Relaxed crystal structures

YRh (Pm-3m), relaxed in r2SCAN:
{"group": "Pm-3m", "cell": {"a": 3.416}, "sites": [["Y", "1a", 0, 0, 0], ["Rh", "1b", 0.5, 0.5, 0.5]]}

Y2Rh3Ga (R-3m), relaxed in r2SCAN:
{"group": "R-3m", "cell": {"a": 5.59, "c": 11.795}, "sites": [["Y", "6c", 0, 0, 0.3694], ["Rh", "9d", 0.5, 0, 0.5], ["Ga", "3a", 0, 0, 0]]}

YNiP (P63/mmc), relaxed in r2SCAN:
{"group": "P6_3/mmc", "cell": {"a": 3.871, "c": 15.584}, "sites": [["Y", "2a", 0, 0, 0], ["Y", "2b", 0, 0, 0.25], ["Ni", "4f", "1/3", "2/3", 0.1281], ["P", "4f", "1/3", "2/3", 0.6231]]}

YRh2 (Fd-3m), relaxed in r2SCAN:
{"group": "Fd-3m", "origin": 2, "cell": {"a": 7.499}, "sites": [["Y", "8b", 0.375, 0.375, 0.375], ["Rh", "16c", 0, 0, 0]]}

YRh2B (Pnma), relaxed in r2SCAN:
{"group": "Pnma", "cell": {"a": 6.499, "b": 6.796, "c": 5.245}, "sites": [["Y", "4c", 0.0195, 0.25, 0.1122], ["Rh", "8d", 0.1686, 0.0508, 0.6282], ["B", "4c", 0.391, 0.25, 0.8832]]}

Y5Rh9Al2B2 (R-3m), relaxed in r2SCAN:
{"group": "R-3m", "cell": {"a": 5.517, "c": 33.156}, "sites": [["Y", "3a", 0, 0, 0], ["Y", "6c", 0, 0, 0.093], ["Y", "6c", 0, 0, 0.4538], ["Rh", "18h", 0.4997, 0.5003, 0.0443], ["Rh", "9d", 0.5, 0, 0.5], ["Al", "6c", 0, 0, 0.2278], ["B", "6c", 0, 0, 0.3335]]}

YF3 (Pnma), relaxed in r2SCAN:
{"group": "Pnma", "cell": {"a": 6.376, "b": 6.862, "c": 4.377}, "sites": [["Y", "4c", 0.3689, 0.25, 0.062], ["F", "4c", 0.5226, 0.25, 0.5882], ["F", "8d", 0.1653, 0.0632, 0.3796]]}
